Relaxed structures from a DFT study of these cases:
- a 2-atom Bi cluster on Ru(0001), with a quarter layer of O in hcp hollows (2×2)
- a single Bi adatom on Ru(0001), with a quarter layer of O in hcp hollows (2×2)
- a 3-atom Bi cluster on Ru(0001), with a quarter layer of O in hcp hollows (2×2)
- a 4-atom Bi cluster on Ru(0001), with a quarter layer of O in hcp hollows (2×2)
- a 5-atom Bi cluster on Ru(0001), with a quarter layer of O in hcp hollows (2×2)
- a 6-atom Bi cluster on Ru(0001), with a quarter layer of O in hcp hollows (2×2)

They can include metastable forms and reference structures, such as a clean host or a free molecule. Learned potentials proposed many of the starting structures, and made any amorphous part.

A slab (Bi6O4Ru64), relaxed in r2SCAN+rVV10 with the first 32 atoms held:
74
Lattice="10.788 0 0 -5.394 9.3427 0 0 0 26" pbc="T T F"
Ru -0.004 1.56 2
Ru 2.693 1.56 2
Ru 5.39 1.56 2
Ru 8.087 1.56 2
Ru -1.353 3.896 2
Ru 1.344 3.896 2
Ru 4.041 3.896 2
Ru 6.738 3.896 2
Ru -2.701 6.231 2
Ru -0.004 6.231 2
Ru 2.693 6.231 2
Ru 5.39 6.231 2
Ru -4.05 8.567 2
Ru -1.353 8.567 2
Ru 1.344 8.567 2
Ru 4.041 8.567 2
Ru 1.344 0.781 4.126
Ru 4.041 0.781 4.126
Ru 6.738 0.781 4.126
Ru 9.435 0.781 4.126
Ru -0.004 3.117 4.126
Ru 2.693 3.117 4.126
Ru 5.39 3.117 4.126
Ru 8.087 3.117 4.126
Ru -1.353 5.453 4.126
Ru 1.344 5.453 4.126
Ru 4.041 5.453 4.126
Ru 6.738 5.453 4.126
Ru -2.701 7.788 4.126
Ru -0.004 7.788 4.126
Ru 2.693 7.788 4.126
Ru 5.39 7.788 4.126
Ru -0.003 1.553 6.223
Ru 5.388 1.553 6.222
Ru -1.336 3.9 6.237
Ru 6.72 3.9 6.237
Ru -2.701 6.241 6.208
Ru -0.001 6.21 6.241
Ru 2.693 6.238 6.208
Ru 5.386 6.21 6.241
Ru 2.693 1.533 6.252
Ru 8.086 1.543 6.258
Ru 1.334 3.906 6.266
Ru 4.05 3.906 6.266
Ru -4.033 8.568 6.264
Ru -1.37 8.568 6.264
Ru 1.36 8.577 6.259
Ru 4.025 8.578 6.258
Ru 2.693 3.095 8.287
Ru 8.086 3.127 8.282
Ru -1.287 5.405 8.346
Ru 6.673 5.405 8.346
Ru 0.002 7.782 8.304
Ru 5.383 7.782 8.303
Ru 6.819 0.729 8.364
Ru 9.354 0.729 8.364
Ru 1.407 0.775 8.384
Ru 3.978 0.776 8.385
Ru 0.004 3.178 8.375
Ru 5.382 3.176 8.375
Ru 1.31 5.434 8.375
Ru 4.076 5.433 8.376
Ru 2.692 7.885 8.352
Ru -2.702 7.845 8.504
O -0.06 1.548 9.541
O 5.447 1.547 9.542
O -2.701 6.115 9.549
O 2.693 6.319 9.539
Bi 0.053 4.732 10.744
Bi 5.336 4.728 10.742
Bi -4.383 8.506 10.744
Bi -1.023 8.508 10.744
Bi 8.094 3.035 10.963
Bi -2.701 6.066 12.089

A slab (Bi6O4Ru64), relaxed in RPBE with the first 32 atoms held:
74
Lattice="10.788 0 0 -5.394 9.3427 0 0 0 26" pbc="T T F"
Ru -0.004 1.56 2
Ru 2.693 1.56 2
Ru 5.39 1.56 2
Ru 8.087 1.56 2
Ru -1.353 3.896 2
Ru 1.344 3.896 2
Ru 4.041 3.896 2
Ru 6.738 3.896 2
Ru -2.701 6.231 2
Ru -0.004 6.231 2
Ru 2.693 6.231 2
Ru 5.39 6.231 2
Ru -4.05 8.567 2
Ru -1.353 8.567 2
Ru 1.344 8.567 2
Ru 4.041 8.567 2
Ru 1.344 0.781 4.126
Ru 4.041 0.781 4.126
Ru 6.738 0.781 4.126
Ru 9.435 0.781 4.126
Ru -0.004 3.117 4.126
Ru 2.693 3.117 4.126
Ru 5.39 3.117 4.126
Ru 8.087 3.117 4.126
Ru -1.353 5.453 4.126
Ru 1.344 5.453 4.126
Ru 4.041 5.453 4.126
Ru 6.738 5.453 4.126
Ru -2.701 7.788 4.126
Ru -0.004 7.788 4.126
Ru 2.693 7.788 4.126
Ru 5.39 7.788 4.126
Ru -0.004 1.553 6.243
Ru 5.39 1.554 6.227
Ru 2.692 1.544 6.305
Ru 8.087 1.544 6.305
Ru -1.34 3.905 6.33
Ru 1.332 3.905 6.33
Ru 4.055 3.905 6.311
Ru 6.725 3.905 6.311
Ru -2.701 6.236 6.252
Ru -0.004 6.218 6.323
Ru 2.692 6.236 6.252
Ru 5.39 6.215 6.318
Ru -4.031 8.571 6.312
Ru -1.365 8.572 6.298
Ru 1.356 8.572 6.298
Ru 4.023 8.571 6.312
Ru 2.701 3.113 8.379
Ru 8.079 3.113 8.379
Ru -0.004 7.805 8.399
Ru 5.39 7.783 8.367
Ru 1.376 0.753 8.454
Ru 3.993 0.763 8.455
Ru 6.787 0.763 8.456
Ru 9.404 0.753 8.454
Ru -0.004 3.145 8.476
Ru 5.39 3.162 8.453
Ru -1.315 5.426 8.516
Ru 1.306 5.426 8.516
Ru 4.081 5.429 8.49
Ru 6.699 5.429 8.49
Ru -2.709 7.85 8.492
Ru 2.701 7.85 8.492
O -0.004 1.516 9.703
O 5.39 1.556 9.687
O -2.732 6.26 9.709
O 2.723 6.26 9.709
Bi -0.004 4.527 10.832
Bi 5.389 4.549 10.86
Bi 2.697 0.199 10.954
Bi 8.081 0.199 10.954
Bi -0.004 7.81 11.162
Bi 5.389 1.573 12.279

A slab (Bi6O4Ru64), relaxed in PBEsol with the first 32 atoms held:
74
Lattice="10.788 0 0 -5.394 9.3427 0 0 0 26" pbc="T T F"
Ru -0.004 1.56 2
Ru 2.693 1.56 2
Ru 5.39 1.56 2
Ru 8.087 1.56 2
Ru -1.353 3.896 2
Ru 1.344 3.896 2
Ru 4.041 3.896 2
Ru 6.738 3.896 2
Ru -2.701 6.231 2
Ru -0.004 6.231 2
Ru 2.693 6.231 2
Ru 5.39 6.231 2
Ru -4.05 8.567 2
Ru -1.353 8.567 2
Ru 1.344 8.567 2
Ru 4.041 8.567 2
Ru 1.344 0.781 4.126
Ru 4.041 0.781 4.126
Ru 6.738 0.781 4.126
Ru 9.435 0.781 4.126
Ru -0.004 3.117 4.126
Ru 2.693 3.117 4.126
Ru 5.39 3.117 4.126
Ru 8.087 3.117 4.126
Ru -1.353 5.453 4.126
Ru 1.344 5.453 4.126
Ru 4.041 5.453 4.126
Ru 6.738 5.453 4.126
Ru -2.701 7.788 4.126
Ru -0.004 7.788 4.126
Ru 2.693 7.788 4.126
Ru 5.39 7.788 4.126
Ru 2.688 1.54 6.246
Ru 8.091 1.54 6.246
Ru -0.004 1.555 6.195
Ru 5.39 1.554 6.194
Ru -2.7 6.235 6.201
Ru 2.692 6.235 6.201
Ru -1.371 8.575 6.235
Ru 1.363 8.575 6.235
Ru -1.339 3.906 6.266
Ru 1.331 3.906 6.266
Ru 4.055 3.905 6.251
Ru 6.724 3.905 6.251
Ru -0.004 6.213 6.258
Ru 5.39 6.214 6.258
Ru -4.032 8.571 6.256
Ru 4.024 8.571 6.256
Ru 3.965 0.748 8.342
Ru 6.814 0.748 8.342
Ru 2.703 3.111 8.278
Ru 8.077 3.111 8.278
Ru 5.39 3.186 8.342
Ru -0.004 7.811 8.275
Ru 5.39 7.784 8.277
Ru 1.38 0.752 8.35
Ru 9.399 0.752 8.351
Ru -0.004 3.156 8.353
Ru -1.303 5.42 8.388
Ru 1.295 5.42 8.388
Ru 4.086 5.424 8.367
Ru 6.693 5.424 8.367
Ru -2.704 7.852 8.376
Ru 2.696 7.852 8.376
O -0.004 1.536 9.53
O 5.39 1.546 9.526
O -2.721 6.244 9.524
O 2.712 6.244 9.525
Bi 2.646 0.1 10.742
Bi 8.132 0.099 10.742
Bi -0.004 4.534 10.669
Bi 5.39 4.611 10.668
Bi -0.005 7.747 10.956
Bi 5.389 1.523 11.811

A slab (Bi6O4Ru64), relaxed in RPBE with the first 32 atoms held:
74
Lattice="10.788 0 0 -5.394 9.3427 0 0 0 26" pbc="T T F"
Ru -0.004 1.56 2
Ru 2.693 1.56 2
Ru 5.39 1.56 2
Ru 8.087 1.56 2
Ru -1.353 3.896 2
Ru 1.344 3.896 2
Ru 4.041 3.896 2
Ru 6.738 3.896 2
Ru -2.701 6.231 2
Ru -0.004 6.231 2
Ru 2.693 6.231 2
Ru 5.39 6.231 2
Ru -4.05 8.567 2
Ru -1.353 8.567 2
Ru 1.344 8.567 2
Ru 4.041 8.567 2
Ru 1.344 0.781 4.126
Ru 4.041 0.781 4.126
Ru 6.738 0.781 4.126
Ru 9.435 0.781 4.126
Ru -0.004 3.117 4.126
Ru 2.693 3.117 4.126
Ru 5.39 3.117 4.126
Ru 8.087 3.117 4.126
Ru -1.353 5.453 4.126
Ru 1.344 5.453 4.126
Ru 4.041 5.453 4.126
Ru 6.738 5.453 4.126
Ru -2.701 7.788 4.126
Ru -0.004 7.788 4.126
Ru 2.693 7.788 4.126
Ru 5.39 7.788 4.126
Ru 0.002 1.559 6.242
Ru 5.384 1.56 6.242
Ru 8.087 1.545 6.304
Ru 2.693 1.56 6.329
Ru -1.333 3.898 6.291
Ru 1.336 3.905 6.329
Ru 4.05 3.905 6.329
Ru 6.719 3.898 6.291
Ru -2.701 6.228 6.275
Ru -0.005 6.225 6.31
Ru 2.693 6.217 6.262
Ru 5.391 6.225 6.31
Ru -4.032 8.58 6.295
Ru -1.369 8.581 6.295
Ru 1.357 8.578 6.287
Ru 4.029 8.578 6.287
Ru 1.417 0.739 8.445
Ru 3.969 0.739 8.445
Ru 8.087 3.121 8.351
Ru -0.008 7.801 8.386
Ru 5.395 7.802 8.385
Ru 2.693 7.861 8.424
Ru 6.763 0.76 8.469
Ru 9.411 0.76 8.469
Ru -0.036 3.143 8.463
Ru 2.693 3.126 8.483
Ru 5.422 3.144 8.463
Ru -1.336 5.403 8.452
Ru 6.722 5.402 8.452
Ru -2.701 7.871 8.452
Ru 1.272 5.435 8.553
Ru 4.114 5.435 8.554
O 0.056 1.481 9.708
O 5.33 1.482 9.708
O -2.701 6.263 9.714
O 2.693 6.3 9.659
Bi 2.692 9.339 10.815
Bi 5.524 6.781 10.949
Bi 1.07 3.803 10.968
Bi 4.305 3.799 10.968
Bi -0.136 6.788 10.952
Bi 2.694 6.423 12.495

A slab (Bi6O4Ru64), relaxed in PBEsol with the first 32 atoms held:
74
Lattice="10.788 0 0 -5.394 9.3427 0 0 0 26" pbc="T T F"
Ru -0.004 1.56 2
Ru 2.693 1.56 2
Ru 5.39 1.56 2
Ru 8.087 1.56 2
Ru -1.353 3.896 2
Ru 1.344 3.896 2
Ru 4.041 3.896 2
Ru 6.738 3.896 2
Ru -2.701 6.231 2
Ru -0.004 6.231 2
Ru 2.693 6.231 2
Ru 5.39 6.231 2
Ru -4.05 8.567 2
Ru -1.353 8.567 2
Ru 1.344 8.567 2
Ru 4.041 8.567 2
Ru 1.344 0.781 4.126
Ru 4.041 0.781 4.126
Ru 6.738 0.781 4.126
Ru 9.435 0.781 4.126
Ru -0.004 3.117 4.126
Ru 2.693 3.117 4.126
Ru 5.39 3.117 4.126
Ru 8.087 3.117 4.126
Ru -1.353 5.453 4.126
Ru 1.344 5.453 4.126
Ru 4.041 5.453 4.126
Ru 6.738 5.453 4.126
Ru -2.701 7.788 4.126
Ru -0.004 7.788 4.126
Ru 2.693 7.788 4.126
Ru 5.39 7.788 4.126
Ru 0.003 1.557 6.198
Ru 5.384 1.557 6.198
Ru -1.334 3.9 6.236
Ru 6.72 3.901 6.236
Ru -2.7 6.228 6.226
Ru -0.007 6.22 6.248
Ru 2.694 6.214 6.211
Ru 5.394 6.22 6.248
Ru -4.029 8.582 6.24
Ru -1.372 8.582 6.24
Ru 1.36 8.581 6.227
Ru 4.027 8.581 6.227
Ru 8.088 1.546 6.25
Ru 2.693 1.555 6.269
Ru 1.332 3.904 6.26
Ru 4.054 3.904 6.26
Ru 1.422 0.736 8.34
Ru 3.965 0.737 8.34
Ru -0.038 3.144 8.349
Ru 5.425 3.144 8.349
Ru 8.087 3.126 8.259
Ru -0.008 7.805 8.274
Ru 5.395 7.804 8.275
Ru -2.7 7.883 8.346
Ru 2.693 7.865 8.309
Ru 6.772 0.751 8.361
Ru 9.404 0.752 8.361
Ru 2.693 3.125 8.373
Ru -1.327 5.399 8.355
Ru 1.269 5.429 8.425
Ru 4.12 5.428 8.426
Ru 6.716 5.399 8.355
O 0.049 1.485 9.539
O 5.339 1.485 9.539
O -2.699 6.271 9.541
O 2.694 6.29 9.496
Bi 2.695 9.308 10.645
Bi -0.147 6.707 10.735
Bi 5.535 6.701 10.733
Bi 1.106 3.785 10.767
Bi 4.27 3.779 10.767
Bi 2.694 6.397 12.16
